Relaxed structures from a DFT study of these cases:
- N on O's site with added F near the interface of amorphous SiO2 on amorphous InGaZnO4 (model 2)
- N on O's site near the interface of amorphous SiO2 on amorphous InGaZnO4 (model 2)

They can include metastable forms and reference structures, such as a clean host or a free molecule. Learned potentials proposed many of the starting structures, and made any amorphous part.

A periodic cell (Ga20In20NO149Si35Zn20, charge -1), relaxed in r2SCAN:
245
Lattice="11 0 0 0 11 0 0 0 26.7144" pbc="T T T"
O 7.006 1.46 0.122
In 8.427 5.819 0.111
In 0.011 9.034 0.067
O 3.52 9.059 0.146
Zn 9.035 1.151 0.228
O 7.262 3.968 0.52
Zn 10.728 3.513 0.621
O 6.718 6.939 0.726
O 6.816 9.519 0.905
O 9.756 10.538 0.993
Zn 5.941 0.23 1.054
Ga 2.551 10.52 1.117
O 9.725 7.783 1.249
Zn 2.671 7.566 1.255
Zn 2.356 2.532 1.749
O 3.976 6.236 1.653
O 4.24 0.066 1.784
O 9.531 2.393 1.765
O 1.438 9.181 1.823
O 1.022 4.048 2.009
O 9.097 5.316 2.09
O 1.625 0.839 2.16
In 8.506 9.223 2.263
Zn 10.718 6.567 2.351
Zn 10.565 0.73 2.456
In 7.907 3.435 2.58
In 5.728 6.66 2.574
O 3.628 3.346 2.844
O 1.51 6.83 2.895
In 2.856 5.228 3.161
O 6.617 1.955 3.29
O 7.487 7.643 3.426
Ga 4.571 10.263 3.45
O 6.768 5.058 3.615
O 3.58 8.737 3.635
O 8.949 10.799 3.557
Ga 1.664 8.577 3.665
O 6.373 10.194 3.744
In 0.072 3.636 3.817
Ga 8.495 5.976 3.837
Zn 4.832 2.376 3.949
O 0.15 1.647 4.227
Zn 1.894 0.797 4.301
Ga 7.36 0.67 4.437
O 9.144 4.069 4.407
O 4.471 6.242 4.372
O 10.085 6.739 4.371
O 3.856 0.627 4.472
O 0.925 10.001 4.651
O 1.633 4.576 4.982
Zn 6.914 8.692 5.095
Zn 10.082 0.129 5.16
Ga 5.743 5.138 5.312
Ga 3.763 7.685 5.426
O 4.599 3.608 5.518
O 1.884 7.75 5.465
O 8.616 1.384 5.64
O 5.031 9.009 5.94
Ga 2.801 3.553 6.048
O 6.722 6.755 6.032
In 0.191 6.527 6.147
O 6.158 0.971 6.216
O 8.237 9.612 6.175
O 2.315 1.766 6.257
In 9.025 3.267 6.45
O 7.025 4.239 6.419
In 4.297 0.059 6.49
Ga 1.03 9.507 6.529
O 10.946 0.054 6.927
O 4.138 6.599 6.973
O 9.527 5.323 7.079
O 2.682 9.902 7.243
Zn 7.845 0.365 7.292
Zn 6.143 2.689 7.258
Ga 7.737 5.846 7.302
Ga 0.852 1.54 7.431
O 10.863 3.083 7.53
Zn 5.656 7.775 7.451
N 10.869 8.308 7.463
Ga 9.062 8.835 7.623
O 2.94 3.979 7.822
O 1.294 6.054 7.967
O 8.019 2.231 8.147
Ga 3.095 5.797 8.215
O 8.121 7.424 8.398
O 4.408 0.613 8.581
Zn 0.003 4.685 8.63
O 8.294 10.101 8.85
Zn 3.306 2.394 8.851
O 5.428 3.045 9.017
O 7.108 5.269 9.011
O 5.365 8.72 9.027
O 1.618 1.341 9.104
Ga 0.601 7.64 9.141
In 3.514 9.702 9.147
O 2.465 7.847 9.657
O 4.119 5.75 9.778
Ga 8.641 6.008 9.839
O 10.488 6.269 9.796
Ga 8.527 2.567 9.868
Ga 5.616 4.644 9.902
O 9.925 1.4 10.161
Zn 9.671 10.506 10.167
In 6.964 8.904 10.292
In 5.278 1.357 10.401
Ga 0.637 1.933 10.525
O 9.098 4.212 10.504
O 10.997 9.056 10.53
O 3.652 2.626 10.82
O 0.967 3.74 10.861
O 3.316 10.544 11.031
O 7.27 2.001 11.149
Ga 3.632 7.091 11.094
O 8.014 7.128 11.174
O 5.919 10.585 11.322
Ga 2.678 3.888 11.63
O 5.932 4.751 11.722
O 8.51 9.75 11.653
O 5.311 7.838 11.803
In 1.47 9.983 11.755
Zn 10.473 4.679 11.858
O 0.845 1.015 12.104
O 2.946 5.664 12.196
In 9.668 8.076 12.274
O 2.736 8.238 12.381
In 7.414 0.318 12.594
Zn 6.996 3.391 12.595
In 6.728 6.417 12.734
O 10.766 6.373 12.676
In 4.358 9.668 12.706
Zn 1.433 7.033 13.193
O 2.608 3.4 13.418
O 0.308 9.031 13.43
O 6.146 1.959 13.565
O 10.345 3.476 13.635
O 8.059 4.728 13.585
O 8.182 7.569 13.847
O 2.437 10.513 13.822
O 8.911 0.692 13.89
In 0.948 2.093 13.855
O 5.643 10.553 14.124
In 3.478 5.092 14.206
O 5.283 6.242 14.374
Si 1.156 9.886 14.548
Si 9.175 4.089 14.599
Si 5.592 1.05 14.783
O 0.153 0.093 15.028
O 2.175 6.513 15.081
Si 9.51 10.976 15.17
O 4.117 1.508 15.266
Si 8.17 8.098 15.371
O 8.999 9.468 15.375
O 8.334 3.022 15.492
O 4.038 8.246 15.617
O 1.615 2.495 15.716
Si 5.308 7.242 15.68
O 9.86 5.035 15.757
O 6.596 8.175 15.783
O 1.476 8.96 15.832
O 6.572 1.166 16.086
Si 3.136 2.442 16.126
O 3.883 3.999 16.133
Si 2.537 7.774 16.058
O 9.16 0.751 16.54
Si 7.978 1.845 16.527
O 8.818 7.22 16.546
O 5.124 6.22 16.928
Si 9.398 5.828 17.093
Si 4.663 4.751 17.406
O 2.58 7.487 17.637
O 3.154 2.002 17.669
O 5.924 3.895 17.859
O 8.263 5.038 17.933
O 7.957 2.397 18.046
O 10.564 6.178 18.164
O 0.749 0.8 18.396
Si 7.399 3.821 18.535
O 3.652 4.854 18.639
Si 2.012 1.795 18.78
Si 2.587 7.924 19.193
O 9.87 9.788 19.249
O 1.384 3.204 19.261
O 3.003 9.465 19.441
Si 10.861 0.064 19.552
Si 10.863 6.563 19.717
O 1.132 7.555 19.77
O 2.893 1.097 19.952
O 3.648 7.054 20.027
O 7.365 3.87 20.144
Si 3.81 5.461 20.142
O 9.939 1.152 20.344
O 9.693 7.441 20.436
O 0.141 5.17 20.519
Si 2.57 10.617 20.509
Si 9.296 9.006 20.6
O 0.972 10.514 20.61
Si 1.265 4.003 20.665
O 5.271 5.261 20.726
O 2.672 4.737 21.022
O 7.705 9.07 20.96
Si 6.493 4.455 21.382
Si 9.402 0.61 21.786
O 0.996 2.873 21.788
O 9.834 9.999 21.824
O 7.779 0.561 21.873
O 3.213 10.499 21.956
O 5.849 3.25 22.238
Si 7.251 10.036 22.219
O 7.348 5.468 22.271
O 5.662 9.891 22.319
O 10.043 1.535 22.936
Si 4.405 10.619 23.02
Si 0.471 2.275 23.188
O 4.882 1.112 23.392
O 9.64 5.02 23.401
O 8.802 7.432 23.353
Si 8.273 5.899 23.529
Si 5.309 2.645 23.618
O 7.87 9.771 23.699
O 1.389 1.22 24.023
O 3.954 3.378 24.179
O 0.482 3.496 24.225
O 0.962 6.018 24.278
Si 8.882 8.69 24.379
O 3.87 9.914 24.357
Si 10.793 4.913 24.506
O 6.478 2.849 24.732
O 3.243 7.351 24.806
O 10.328 9.172 24.829
O 7.583 5.661 24.938
Si 2.075 6.385 25.399
O 5.593 8.371 25.447
Si 4.004 8.674 25.379
Si 1.22 1.269 25.657
Si 3.473 3.529 25.72
O 8.161 8.226 25.778
O 2.762 4.965 25.915
O 10.249 4.92 26.05
O 10.796 1.835 26.18
O 2.395 2.363 26.239
O 1.547 10.811 26.262
Si 6.394 2.927 26.359
Si 6.746 8.293 26.548
O 4.785 3.184 26.647
O 1.317 7.168 26.588

A periodic cell (Ga20In20NO149Si35Zn20, charge +1), relaxed in r2SCAN:
245
Lattice="11 0 0 0 11 0 0 0 26.7144" pbc="T T T"
In 10.986 9.008 0.013
In 8.399 5.755 0.054
O 3.544 9.02 0.138
Zn 9.03 1.138 0.223
O 6.991 1.425 0.196
Zn 10.772 3.478 0.542
O 7.245 3.921 0.526
O 6.714 6.88 0.724
O 6.777 9.449 0.884
Zn 5.871 0.124 0.957
O 9.731 10.514 0.968
Ga 2.552 10.458 1.068
Zn 2.658 7.514 1.192
O 9.72 7.784 1.229
Zn 2.452 2.473 1.677
O 3.944 6.2 1.651
O 4.205 0.062 1.797
O 9.593 2.402 1.838
O 1.448 9.118 1.79
O 1.085 3.989 1.937
O 9.079 5.3 2.047
O 1.605 0.803 2.1
In 8.483 9.194 2.226
Zn 10.706 6.537 2.261
Zn 10.546 0.632 2.436
In 7.865 3.416 2.56
In 5.696 6.657 2.558
O 3.602 3.273 2.931
O 1.467 6.753 2.931
In 2.84 5.163 3.125
O 7.436 7.645 3.422
O 6.586 2.041 3.457
Ga 4.56 10.306 3.478
O 8.955 10.763 3.532
In 10.994 3.43 3.6
O 6.745 5.063 3.615
Ga 1.666 8.525 3.605
O 3.576 8.764 3.665
Ga 8.46 5.974 3.756
O 6.359 10.215 3.755
Zn 1.906 0.678 4.1
Zn 4.786 2.427 4.153
O 0.219 1.547 4.302
O 9.171 4.039 4.344
O 9.996 6.818 4.297
Ga 7.377 0.658 4.421
O 4.449 6.249 4.374
O 3.788 0.636 4.56
O 0.944 9.937 4.603
O 1.501 4.523 4.958
Zn 6.942 8.676 5.095
Zn 10.115 10.978 5.172
Ga 5.729 5.152 5.325
O 1.861 7.722 5.445
Ga 3.779 7.715 5.398
O 8.66 1.234 5.66
O 4.447 3.768 5.688
In 0.286 6.134 5.722
O 5.094 9 5.94
O 6.68 6.681 6.136
O 6.19 0.963 6.232
O 8.355 9.504 6.15
In 9.023 3.151 6.334
Ga 2.666 3.798 6.297
O 7.039 4.16 6.342
In 4.368 0.04 6.546
Ga 1.195 9.381 6.46
O 2.587 2.02 6.819
O 0.084 10.89 6.922
O 9.582 5.158 6.981
O 4.004 6.718 7.015
Zn 7.873 0.311 7.314
Zn 6.149 2.678 7.275
Ga 7.783 5.687 7.299
O 2.773 9.882 7.29
O 10.839 2.87 7.373
Ga 0.902 1.405 7.502
Zn 5.647 7.745 7.468
N 0.066 8.308 7.636
Ga 9.138 8.736 7.606
O 0.519 6.862 7.662
O 2.034 4.727 7.854
O 7.994 2.227 8.135
O 8.288 7.265 8.315
Zn 0.007 4.508 8.407
Ga 2.93 6.275 8.391
O 4.536 0.559 8.645
Zn 3.31 2.28 8.816
O 5.17 3.188 8.847
O 8.399 10.028 8.817
O 7.23 5.131 9.063
O 5.437 8.662 9.076
O 1.598 1.376 9.218
In 3.61 9.701 9.221
O 2.436 7.754 9.513
Ga 0.587 8.154 9.488
Ga 8.579 2.789 9.775
O 4.16 5.875 9.779
Ga 8.756 6.175 9.823
Ga 5.605 4.692 9.854
O 9.594 4.435 10.04
Zn 9.687 10.682 10.147
O 9.896 1.591 10.257
O 10.366 7.114 10.334
O 0.4 9.783 10.296
In 5.335 1.407 10.435
In 7.019 8.95 10.365
Ga 0.636 2.033 10.612
O 3.694 2.608 10.824
O 1.085 3.812 10.932
O 7.298 2.224 11.054
O 3.501 10.569 11.094
Ga 3.766 7.033 11.243
O 7.892 7.11 11.174
O 6.092 10.658 11.316
O 8.666 9.746 11.62
Ga 2.784 3.86 11.717
O 5.867 4.785 11.693
Zn 10.66 4.758 11.884
O 5.347 7.892 11.916
In 1.609 10.233 11.878
O 0.909 1.177 12.206
O 3.031 5.645 12.277
In 9.661 7.976 12.312
O 2.725 8.25 12.258
In 7.565 0.404 12.544
Zn 6.887 3.436 12.629
In 6.714 6.409 12.79
In 4.418 9.648 12.803
O 10.784 6.328 12.91
Zn 1.462 7.102 13.228
O 0.352 9.05 13.388
O 6.17 1.904 13.501
O 2.657 3.395 13.495
O 8.05 4.765 13.502
O 10.332 3.542 13.603
O 9.036 0.782 13.832
O 8.173 7.587 13.862
O 2.498 10.451 13.88
In 0.916 2.208 13.965
O 5.686 10.534 14.167
In 3.474 5.092 14.316
O 5.292 6.238 14.422
Si 9.155 4.159 14.561
Si 1.165 9.861 14.574
Si 5.621 1.044 14.778
O 0.193 0.091 15.032
Si 9.545 0.033 15.142
O 2.18 6.536 15.107
O 4.149 1.527 15.252
O 8.943 9.557 15.306
O 8.295 3.075 15.411
Si 8.177 8.15 15.381
O 4.045 8.252 15.636
O 9.813 5.089 15.733
Si 5.317 7.246 15.729
O 1.64 2.513 15.8
O 6.612 8.168 15.823
O 1.46 8.942 15.858
O 6.611 1.207 16.06
Si 2.547 7.779 16.107
Si 3.176 2.422 16.169
O 3.904 3.985 16.181
O 9.206 0.843 16.486
Si 8.005 1.917 16.493
O 8.908 7.322 16.54
O 5.11 6.225 16.969
Si 9.392 5.888 17.085
Si 4.659 4.755 17.459
O 3.195 1.934 17.694
O 2.601 7.49 17.676
O 5.919 3.899 17.905
O 8.204 5.139 17.892
O 8.018 2.488 17.998
O 10.569 6.157 18.159
O 0.76 0.762 18.402
Si 7.417 3.881 18.528
O 3.619 4.849 18.662
Si 2.025 1.755 18.793
O 1.397 3.172 19.25
Si 2.588 7.902 19.243
O 9.869 9.755 19.239
O 3.001 9.44 19.491
Si 10.854 0.034 19.552
Si 10.857 6.532 19.719
O 1.127 7.52 19.791
O 2.885 1.071 19.987
O 7.412 3.898 20.136
O 3.641 7.024 20.081
Si 3.785 5.429 20.177
O 9.915 1.116 20.334
O 9.678 7.406 20.427
O 0.122 5.13 20.506
Si 2.548 10.596 20.545
Si 9.28 8.97 20.582
O 0.95 10.492 20.63
Si 1.249 3.966 20.654
O 5.249 5.186 20.731
O 7.684 9.029 20.931
O 2.645 4.7 21.048
Si 6.508 4.436 21.371
Si 9.373 0.571 21.771
O 0.964 2.832 21.771
O 9.801 9.959 21.819
O 7.75 0.52 21.864
O 3.164 10.483 22.005
O 7.324 5.492 22.247
Si 7.22 9.992 22.184
O 5.925 3.215 22.252
O 5.627 9.853 22.277
O 10.013 1.491 22.932
Si 4.4 10.592 23.011
Si 0.441 2.229 23.164
O 4.897 1.078 23.385
O 9.606 4.959 23.379
O 8.833 7.388 23.356
Si 8.259 5.872 23.502
Si 5.339 2.603 23.605
O 7.81 9.708 23.678
O 1.365 1.177 24.006
O 3.982 3.347 24.162
O 0.46 3.443 24.22
O 0.934 5.977 24.249
Si 8.858 8.665 24.352
O 3.902 9.899 24.376
Si 10.77 4.865 24.467
O 6.48 2.776 24.761
O 3.203 7.329 24.79
O 10.29 9.195 24.806
O 7.549 5.621 24.904
Si 2.047 6.342 25.363
O 5.578 8.271 25.427
Si 4.003 8.63 25.352
Si 1.207 1.222 25.629
Si 3.468 3.493 25.684
O 8.157 8.177 25.765
O 2.745 4.924 25.885
O 10.233 4.883 26.023
O 10.79 1.787 26.19
O 2.393 2.315 26.218
O 1.531 10.76 26.238
Si 6.367 2.874 26.375
Si 6.735 8.22 26.52
O 1.288 7.114 26.57
O 4.757 3.147 26.657

A periodic cell (Ga20In20NO149Si35Zn20, charge +1), relaxed in r2SCAN:
245
Lattice="11 0 0 0 11 0 0 0 26.7144" pbc="T T T"
In 8.404 5.779 0.053
In 0.002 9.054 0.053
Zn 9.042 1.19 0.245
O 7.01 1.459 0.178
O 3.539 9.064 0.155
O 7.265 3.949 0.525
Zn 10.773 3.533 0.57
O 6.72 6.901 0.722
Zn 5.901 0.153 0.933
O 6.815 9.479 0.891
O 9.743 10.574 1.027
Ga 2.567 10.519 1.11
Zn 2.671 7.564 1.215
O 9.741 7.846 1.277
O 3.964 6.236 1.645
Zn 2.428 2.522 1.696
O 4.251 0.081 1.788
O 9.607 2.442 1.828
O 1.446 9.186 1.813
O 1.082 4.052 1.966
O 9.104 5.338 2.06
O 1.659 0.847 2.188
Zn 10.726 6.582 2.294
In 8.489 9.237 2.267
Zn 10.615 0.711 2.446
In 7.905 3.448 2.565
In 5.723 6.657 2.556
O 3.588 3.315 2.943
O 1.501 6.83 2.918
In 2.842 5.219 3.12
O 6.651 2.028 3.416
O 7.472 7.654 3.421
Ga 4.605 10.29 3.451
O 6.771 5.074 3.606
Ga 1.663 8.599 3.616
O 8.994 10.818 3.581
In 0.028 3.545 3.671
O 3.578 8.778 3.665
O 6.414 10.213 3.736
Ga 8.498 5.997 3.789
Zn 4.848 2.408 4.029
Zn 1.946 0.85 4.308
O 0.165 1.608 4.262
O 10.06 6.809 4.333
O 9.173 4.077 4.385
O 4.458 6.245 4.367
O 3.891 0.633 4.514
Ga 7.376 0.68 4.472
O 0.917 10.015 4.636
O 1.544 4.597 4.982
Zn 6.938 8.681 5.089
Zn 10.113 0.048 5.162
Ga 5.751 5.151 5.302
Ga 3.783 7.717 5.399
O 1.859 7.788 5.456
O 4.572 3.655 5.611
O 8.696 1.302 5.706
In 0.316 6.268 5.876
O 5.083 9.022 5.927
Ga 2.757 3.639 6.11
O 6.703 6.741 6.055
O 8.307 9.578 6.143
O 6.227 0.973 6.208
O 2.307 1.837 6.272
In 9.046 3.259 6.41
O 7.067 4.225 6.366
In 4.371 0.044 6.512
Ga 1.153 9.415 6.453
O 10.983 10.971 6.915
O 9.575 5.327 6.996
O 4.075 6.682 6.974
Zn 6.147 2.719 7.232
O 2.734 9.898 7.234
Zn 7.865 0.366 7.348
Ga 7.779 5.825 7.275
Ga 0.862 1.527 7.438
O 10.843 3.057 7.527
Zn 5.657 7.761 7.454
N 10.934 8.484 7.61
Ga 9.041 8.812 7.631
O 1.191 6.169 7.788
O 2.769 4.15 7.887
O 7.981 2.252 8.145
Ga 3.014 6.03 8.289
O 8.171 7.376 8.378
Zn 10.977 4.733 8.546
O 4.433 0.608 8.573
O 8.298 10.085 8.844
Zn 3.3 2.528 8.865
O 5.323 3.093 8.933
O 7.151 5.221 8.977
O 5.387 8.712 9.026
O 1.658 1.399 9.093
In 3.538 9.689 9.152
Ga 0.574 7.717 9.271
O 2.477 7.719 9.555
O 4.162 5.798 9.767
O 10.508 6.271 9.76
Ga 8.537 2.573 9.867
Ga 5.627 4.667 9.869
Ga 8.65 5.991 9.858
O 9.943 1.395 10.098
Zn 9.643 10.511 10.208
In 5.27 1.351 10.388
In 6.93 8.885 10.366
Ga 0.642 1.952 10.52
O 9.143 4.208 10.48
O 0.01 9.08 10.573
O 3.68 2.642 10.824
O 0.989 3.744 10.875
O 3.305 10.53 11.011
O 7.25 2.002 11.111
Ga 3.69 7.048 11.144
O 8.023 7.119 11.177
O 5.903 10.586 11.33
Ga 2.685 3.876 11.669
O 5.963 4.752 11.676
O 8.496 9.746 11.666
O 5.344 7.844 11.825
In 1.469 10.023 11.802
Zn 10.489 4.656 11.883
O 0.835 1.037 12.102
O 2.99 5.643 12.225
In 9.65 8.08 12.34
O 2.737 8.23 12.313
In 7.385 0.32 12.621
Zn 6.969 3.381 12.594
O 10.797 6.388 12.608
In 4.348 9.662 12.729
In 6.742 6.386 12.764
Zn 1.442 7.046 13.211
O 2.596 3.385 13.44
O 6.118 1.953 13.55
O 0.328 9.001 13.453
O 10.339 3.498 13.631
O 8.053 4.721 13.553
O 8.938 0.713 13.843
O 2.439 10.483 13.814
In 0.918 2.103 13.878
O 8.191 7.541 13.866
O 5.644 10.555 14.122
In 3.457 5.073 14.263
O 5.275 6.225 14.37
Si 9.158 4.101 14.598
Si 1.159 9.877 14.574
Si 5.573 1.055 14.791
O 0.151 0.094 15.005
O 2.157 6.531 15.078
Si 9.502 10.993 15.142
O 4.094 1.497 15.267
O 8.97 9.49 15.315
Si 8.169 8.104 15.385
O 8.315 3.022 15.463
O 4.037 8.234 15.604
O 1.597 2.487 15.731
O 9.826 5.062 15.744
Si 5.304 7.224 15.683
O 6.594 8.155 15.78
O 1.486 8.975 15.862
O 6.566 1.177 16.076
Si 3.117 2.421 16.149
Si 2.54 7.775 16.08
O 3.862 3.981 16.151
O 9.154 0.763 16.509
Si 7.972 1.857 16.52
O 8.853 7.264 16.562
O 5.107 6.2 16.922
Si 9.38 5.844 17.1
Si 4.645 4.737 17.426
O 2.594 7.479 17.649
O 3.136 1.97 17.683
O 5.903 3.873 17.868
O 8.211 5.065 17.898
O 7.97 2.417 18.03
O 10.546 6.147 18.177
O 0.727 0.783 18.413
Si 7.388 3.83 18.527
O 3.629 4.85 18.648
Si 1.991 1.775 18.8
Si 2.577 7.913 19.212
O 1.371 3.191 19.267
O 9.846 9.775 19.265
O 2.991 9.453 19.462
Si 10.84 0.047 19.57
Si 10.849 6.548 19.728
O 1.115 7.543 19.763
O 2.87 1.082 19.976
O 7.373 3.875 20.134
O 3.629 7.039 20.053
Si 3.793 5.446 20.158
O 9.92 1.134 20.369
O 9.678 7.423 20.447
O 0.132 5.16 20.534
Si 2.546 10.601 20.528
Si 9.277 8.987 20.612
O 0.949 10.493 20.627
Si 1.254 3.99 20.67
O 5.259 5.237 20.724
O 2.662 4.713 21.038
O 7.685 9.048 20.973
Si 6.5 4.46 21.369
Si 9.387 0.587 21.808
O 0.979 2.86 21.795
O 9.81 9.973 21.849
O 7.764 0.541 21.91
O 3.177 10.485 21.985
O 7.354 5.499 22.233
Si 7.227 10.015 22.224
O 5.89 3.259 22.258
O 5.636 9.883 22.318
O 10.036 1.509 22.963
Si 4.389 10.62 23.017
Si 0.459 2.259 23.189
O 4.865 1.117 23.38
O 9.631 4.985 23.385
O 8.852 7.409 23.369
Si 8.276 5.887 23.498
Si 5.317 2.638 23.611
O 7.821 9.723 23.716
O 1.387 1.212 24.035
O 3.969 3.385 24.184
O 0.48 3.477 24.24
O 0.952 6.014 24.268
Si 8.875 8.678 24.374
O 3.885 9.934 24.384
Si 10.79 4.901 24.479
O 6.47 2.805 24.755
O 3.223 7.362 24.816
O 10.298 9.224 24.844
O 7.558 5.631 24.896
Si 2.059 6.384 25.389
O 5.59 8.338 25.447
Si 4.007 8.675 25.373
Si 1.22 1.269 25.657
Si 3.476 3.537 25.712
O 8.176 8.168 25.781
O 2.75 4.965 25.917
O 10.245 4.926 26.033
O 10.801 1.834 26.208
O 2.402 2.36 26.252
O 1.535 10.814 26.285
Si 6.38 2.91 26.371
Si 6.752 8.248 26.531
O 1.297 7.162 26.59
O 4.775 3.189 26.671

A periodic cell (Ga20In20NO149Si35Zn20, net moment 1 μB), relaxed in r2SCAN:
245
Lattice="11 0 0 0 11 0 0 0 26.7144" pbc="T T T"
In 8.416 5.785 0.095
O 3.526 9.034 0.146
In 10.995 9.019 0.057
Zn 9.039 1.147 0.242
O 7.002 1.445 0.16
O 7.258 3.946 0.534
Zn 10.744 3.5 0.599
O 6.72 6.905 0.742
O 6.804 9.48 0.901
Zn 5.913 0.174 1.004
O 9.747 10.528 0.996
Ga 2.552 10.498 1.1
Zn 2.669 7.538 1.224
O 9.725 7.786 1.274
Zn 2.384 2.515 1.716
O 3.967 6.217 1.669
O 4.234 0.037 1.789
O 9.565 2.4 1.805
O 1.439 9.155 1.8
O 1.044 4.041 1.996
O 9.09 5.308 2.092
O 1.633 0.826 2.153
Zn 10.708 6.547 2.341
In 8.487 9.21 2.266
Zn 10.579 0.687 2.449
In 7.893 3.418 2.578
In 5.722 6.642 2.584
O 3.564 3.304 2.942
O 1.494 6.806 2.914
In 2.842 5.211 3.159
O 6.613 1.976 3.358
O 7.471 7.621 3.455
Ga 4.568 10.248 3.459
O 6.755 5.048 3.633
Ga 1.643 8.564 3.619
O 8.953 10.782 3.554
In 0.039 3.559 3.742
O 3.55 8.73 3.675
O 6.372 10.176 3.738
Ga 8.493 5.963 3.831
Zn 4.828 2.376 4.026
O 0.167 1.604 4.248
Zn 1.927 0.811 4.267
Ga 7.366 0.643 4.438
O 9.149 4.054 4.397
O 4.436 6.23 4.399
O 10.072 6.731 4.401
O 3.864 0.611 4.488
O 0.944 9.994 4.605
O 1.532 4.601 5.042
Zn 6.874 8.661 5.108
Zn 10.094 0.076 5.157
Ga 5.728 5.124 5.322
Ga 3.731 7.692 5.433
O 1.807 7.737 5.496
O 4.556 3.633 5.591
O 8.636 1.321 5.653
O 5.028 9 5.942
In 0.286 6.244 6.032
Ga 2.758 3.608 6.133
O 6.633 6.71 6.121
O 8.234 9.576 6.138
O 6.169 0.967 6.219
O 2.359 1.792 6.287
In 9.022 3.228 6.405
O 7.036 4.205 6.398
Ga 1.125 9.436 6.433
In 4.307 0.069 6.512
O 10.995 10.955 6.919
O 3.965 6.677 7.025
O 9.539 5.303 7.089
O 2.708 9.88 7.247
Zn 7.835 0.371 7.299
Zn 6.138 2.681 7.27
Ga 7.719 5.775 7.324
Ga 0.887 1.478 7.423
O 10.878 3.011 7.402
Zn 5.561 7.747 7.487
N 10.886 8.458 7.554
Ga 9.007 8.823 7.598
O 2.773 4.134 7.888
O 8.026 2.259 8.131
O 1.024 6.113 8.091
Ga 2.931 5.983 8.351
O 8.153 7.379 8.363
O 4.412 0.623 8.584
Zn 10.945 4.538 8.621
O 8.327 10.116 8.816
Zn 3.316 2.528 8.87
O 5.368 3.076 8.987
O 1.652 1.441 9.099
O 7.181 5.21 9.071
O 5.39 8.735 9.053
In 3.523 9.721 9.174
Ga 0.621 7.89 9.273
O 2.528 7.748 9.553
Ga 8.579 2.708 9.809
O 4.134 5.77 9.8
Ga 8.691 6.174 9.822
Ga 5.62 4.656 9.912
O 9.487 4.386 10.132
Zn 9.775 10.59 10.059
O 9.941 1.521 10.178
O 0.433 9.594 10.169
O 10.329 7.027 10.259
In 6.996 8.949 10.318
In 5.258 1.351 10.419
Ga 0.672 2.014 10.526
O 3.68 2.657 10.849
O 1.041 3.827 10.845
O 7.328 2.165 11.096
Ga 3.678 7.094 11.13
O 3.479 10.609 11.057
O 7.871 7.128 11.184
O 6.071 10.639 11.322
O 8.687 9.742 11.559
Ga 2.734 3.929 11.671
O 5.881 4.76 11.743
In 1.568 10.16 11.789
Zn 10.591 4.722 11.889
O 5.298 7.878 11.853
O 0.908 1.145 12.118
O 2.973 5.704 12.241
In 9.657 7.963 12.25
O 2.712 8.289 12.287
In 7.608 0.413 12.459
Zn 6.904 3.408 12.658
In 6.679 6.426 12.774
In 4.402 9.661 12.751
O 10.773 6.322 12.874
Zn 1.452 7.092 13.189
O 0.31 9.063 13.35
O 2.601 3.437 13.446
O 6.178 1.858 13.491
O 8.057 4.757 13.524
O 10.328 3.502 13.599
O 8.994 0.757 13.844
O 8.16 7.593 13.838
O 2.444 10.509 13.822
In 0.934 2.149 13.901
O 5.609 10.495 14.192
In 3.456 5.112 14.268
O 5.273 6.248 14.416
Si 1.141 9.877 14.519
Si 9.16 4.128 14.566
Si 5.608 1.012 14.761
O 0.167 0.097 15.013
Si 9.524 0.014 15.143
O 2.167 6.541 15.091
O 4.15 1.554 15.231
O 8.955 9.529 15.33
O 8.29 3.056 15.424
Si 8.17 8.131 15.361
O 4.033 8.262 15.638
O 1.631 2.5 15.747
O 9.837 5.045 15.745
Si 5.303 7.256 15.72
O 6.607 8.164 15.817
O 1.45 8.957 15.804
O 6.593 1.177 16.054
Si 3.161 2.435 16.136
Si 2.527 7.793 16.075
O 3.877 4.007 16.159
O 9.186 0.818 16.495
Si 7.982 1.889 16.491
O 8.886 7.275 16.513
O 5.098 6.237 16.964
Si 9.393 5.86 17.077
Si 4.647 4.761 17.434
O 3.176 1.964 17.67
O 2.56 7.513 17.651
O 5.91 3.903 17.874
O 8.217 5.105 17.897
O 7.981 2.456 18.002
O 10.558 6.165 18.161
O 0.757 0.782 18.405
Si 7.399 3.862 18.518
O 3.627 4.848 18.657
Si 2.026 1.775 18.782
Si 2.576 7.918 19.217
O 1.398 3.186 19.258
O 9.879 9.772 19.254
O 2.993 9.455 19.473
Si 10.861 0.054 19.561
Si 10.853 6.543 19.717
O 1.124 7.533 19.788
O 2.9 1.086 19.965
O 3.641 7.044 20.042
O 7.379 3.894 20.128
Si 3.792 5.45 20.162
O 9.924 1.135 20.347
O 9.681 7.421 20.434
O 0.124 5.144 20.509
Si 2.563 10.614 20.533
Si 9.292 8.987 20.598
O 0.965 10.521 20.636
Si 1.256 3.985 20.66
O 5.253 5.231 20.739
O 2.651 4.729 21.04
O 7.699 9.051 20.955
Si 6.497 4.448 21.374
Si 9.393 0.588 21.789
O 0.983 2.855 21.784
O 9.822 9.976 21.831
O 7.771 0.539 21.888
O 3.197 10.501 21.985
O 5.888 3.231 22.245
Si 7.241 10.012 22.214
O 7.337 5.473 22.265
O 5.65 9.872 22.309
O 10.038 1.51 22.944
Si 4.409 10.608 23.024
Si 0.463 2.254 23.182
O 4.896 1.096 23.401
O 9.621 4.981 23.401
O 8.819 7.401 23.366
Si 8.264 5.877 23.524
Si 5.328 2.627 23.616
O 7.843 9.73 23.703
O 1.387 1.205 24.024
O 3.972 3.365 24.178
O 0.475 3.47 24.231
O 0.946 5.997 24.271
Si 8.873 8.667 24.378
O 3.893 9.906 24.374
Si 10.782 4.888 24.496
O 6.482 2.821 24.751
O 3.223 7.34 24.799
O 10.312 9.173 24.833
O 7.566 5.635 24.932
Si 2.061 6.366 25.386
Si 4.005 8.65 25.372
O 5.587 8.314 25.45
Si 1.219 1.254 25.652
Si 3.477 3.517 25.71
O 8.164 8.186 25.785
O 2.759 4.949 25.907
O 10.243 4.903 26.048
O 10.799 1.818 26.197
O 2.398 2.349 26.242
O 1.544 10.794 26.259
Si 6.386 2.904 26.372
Si 6.744 8.249 26.545
O 1.303 7.139 26.586
O 4.777 3.172 26.662
